Relaxed crystal structures

NbBr4 (C2/m), relaxed in PBE+D3:
{"group": "I2/m", "cell": {"a": 8.698, "b": 7.151, "c": 9.244, "beta": 92.97}, "sites": [["Nb", "4g", 0, 0.2168, 0], ["Br", "4i", 0.0426, 0, 0.2201], ["Br", "4i", 0.036, 0.5, 0.1915], ["Br", "8j", 0.279, 0.245, -0.0347]]}

NbBr5 (C2/m), relaxed in r2SCAN+D4:
{"group": "C2/m", "cell": {"a": 6.546, "b": 18.891, "c": 6.173, "beta": 91.72}, "sites": [["Nb", "4g", 0, 0.1106, 0], ["Br", "4i", -0.1546, 0, 0.2245], ["Br", "8j", 0.3079, 0.0983, 0.2411], ["Br", "8j", -0.1663, 0.1914, 0.2443]]}

NbBr4 (Cc), relaxed in r2SCAN+D4:
{"group": "Cc", "cell": {"a": 7.62, "b": 24.778, "c": 7.089, "beta": 120.34}, "sites": [["Nb", "4a", -0.103, -0.0712, 0], ["Nb", "4a", 0.0977, -0.1802, -0.0199], ["Br", "4a", 0.2715, -0.1027, 0.2533], ["Br", "4a", -0.2599, -0.1453, -0.2823], ["Br", "4a", 0.0101, -0.2296, 0.2191], ["Br", "4a", 0.2468, -0.1487, -0.2387], ["Br", "4a", -0.2064, -0.1063, 0.2467], ["Br", "4a", 0.0487, 0.0189, 0.2862], ["Br", "4a", -0.4244, -0.0201, -0.2216], ["Br", "4a", 0.4796, -0.2313, 0.2153]]}

NbIBr3 (Cc), relaxed in r2SCAN+D4:
{"group": "Cc", "cell": {"a": 7.985, "b": 25.008, "c": 7.269, "beta": 121.34}, "sites": [["Nb", "4a", -0.103, -0.0718, 0], ["Nb", "4a", 0.0872, -0.1802, -0.0211], ["Br", "4a", 0.2577, -0.1046, 0.2553], ["Br", "4a", -0.2548, -0.1437, -0.2836], ["I", "4a", -0.0026, -0.2339, 0.2307], ["Br", "4a", 0.2308, -0.1478, -0.2306], ["Br", "4a", -0.2023, -0.1067, 0.2411], ["Br", "4a", 0.0386, 0.0182, 0.2969], ["I", "4a", -0.4442, -0.0177, -0.2312], ["Br", "4a", 0.4609, -0.2321, 0.2145]]}

Nb2Br5Cl3 (Cc), relaxed in r2SCAN+D4:
{"group": "Cc", "cell": {"a": 7.426, "b": 24.541, "c": 6.943, "beta": 119.42}, "sites": [["Nb", "4a", -0.103, -0.0708, 0], ["Nb", "4a", 0.1016, -0.1802, -0.0223], ["Br", "4a", 0.2786, -0.1014, 0.2494], ["Br", "4a", -0.2639, -0.1462, -0.2836], ["Cl", "4a", 0.0163, -0.2257, 0.2099], ["Br", "4a", 0.2517, -0.1492, -0.251], ["Cl", "4a", -0.198, -0.1044, 0.2406], ["Br", "4a", 0.0547, 0.0197, 0.2773], ["Cl", "4a", -0.4048, -0.021, -0.2101], ["Br", "4a", 0.4885, -0.2301, 0.2152]]}

NbBr3Cl (Cc), no spin, relaxed in r2SCAN+D4:
{"group": "Cc", "cell": {"a": 7.504, "b": 24.599, "c": 6.969, "beta": 119.36}, "sites": [["Nb", "4a", -0.103, -0.072, 0], ["Nb", "4a", 0.0992, -0.1808, -0.024], ["Br", "4a", 0.2747, -0.1026, 0.2486], ["Br", "4a", -0.2619, -0.1467, -0.2833], ["Cl", "4a", 0.0167, -0.2266, 0.208], ["Br", "4a", 0.2488, -0.1495, -0.2504], ["Cl", "4a", -0.1933, -0.1058, 0.243], ["Br", "4a", 0.0492, 0.0193, 0.28], ["Br", "4a", -0.4258, -0.0206, -0.2172], ["Br", "4a", 0.4849, -0.2302, 0.2123]]}

TeBr4 (I-43m), relaxed in r2SCAN+D4:
{"group": "I-43m", "cell": {"a": 11.211}, "sites": [["Te", "8c", 0.1421, 0.1421, 0.1421], ["Br", "8c", -0.1284, -0.1284, -0.1284], ["Br", "24g", 0.1291, 0.1291, 0.3671]]}

Ti2NbBr6 (P-1), no spin, relaxed in r2SCAN+D4:
{"group": "P-1", "cell": {"a": 8.106, "b": 8.322, "c": 8.326, "alpha": 107.39, "beta": 106.7, "gamma": 107.54}, "sites": [["Nb", "2i", 0.281, 0.0939, 0.0319], ["Ti", "2i", 0.0289, 0.2644, 0.0875], ["Ti", "2i", 0.0875, 0.0293, 0.2655], ["Br", "2i", 0.3096, -0.2248, -0.0756], ["Br", "2i", -0.0749, 0.2968, -0.2188], ["Br", "2i", -0.2274, -0.0778, 0.3004], ["Br", "2i", 0.3716, 0.4459, 0.1475], ["Br", "2i", 0.1383, 0.3626, 0.4331], ["Br", "2i", 0.445, 0.1463, 0.3713]]}

Nb2Br5Cl3 (Cc), no spin, relaxed in r2SCAN+D4:
{"group": "Cc", "cell": {"a": 7.468, "b": 24.396, "c": 6.943, "beta": 119.62}, "sites": [["Nb", "4a", -0.103, -0.0729, 0], ["Nb", "4a", 0.0984, -0.1806, -0.0237], ["Br", "4a", 0.2785, -0.1025, 0.253], ["Cl", "4a", -0.2456, -0.1459, -0.2658], ["Cl", "4a", 0.0152, -0.228, 0.2059], ["Br", "4a", 0.2477, -0.1491, -0.2516], ["Cl", "4a", -0.1967, -0.1066, 0.2412], ["Br", "4a", 0.0462, 0.0195, 0.2751], ["Br", "4a", -0.4302, -0.0227, -0.2272], ["Br", "4a", 0.4825, -0.2306, 0.2087]]}

Nb2Br7Cl (Cc), relaxed in r2SCAN+D4:
{"group": "Cc", "cell": {"a": 7.609, "b": 24.532, "c": 7.059, "beta": 120.51}, "sites": [["Nb", "4a", -0.103, -0.0723, 0], ["Nb", "4a", 0.0953, -0.1801, -0.0225], ["Br", "4a", 0.2741, -0.103, 0.2565], ["Cl", "4a", -0.2432, -0.1443, -0.2668], ["Br", "4a", 0.0083, -0.2317, 0.2134], ["Br", "4a", 0.2438, -0.148, -0.2425], ["Br", "4a", -0.2102, -0.1076, 0.244], ["Br", "4a", 0.0457, 0.0188, 0.2818], ["Br", "4a", -0.4274, -0.0221, -0.2308], ["Br", "4a", 0.4742, -0.232, 0.2062]]}
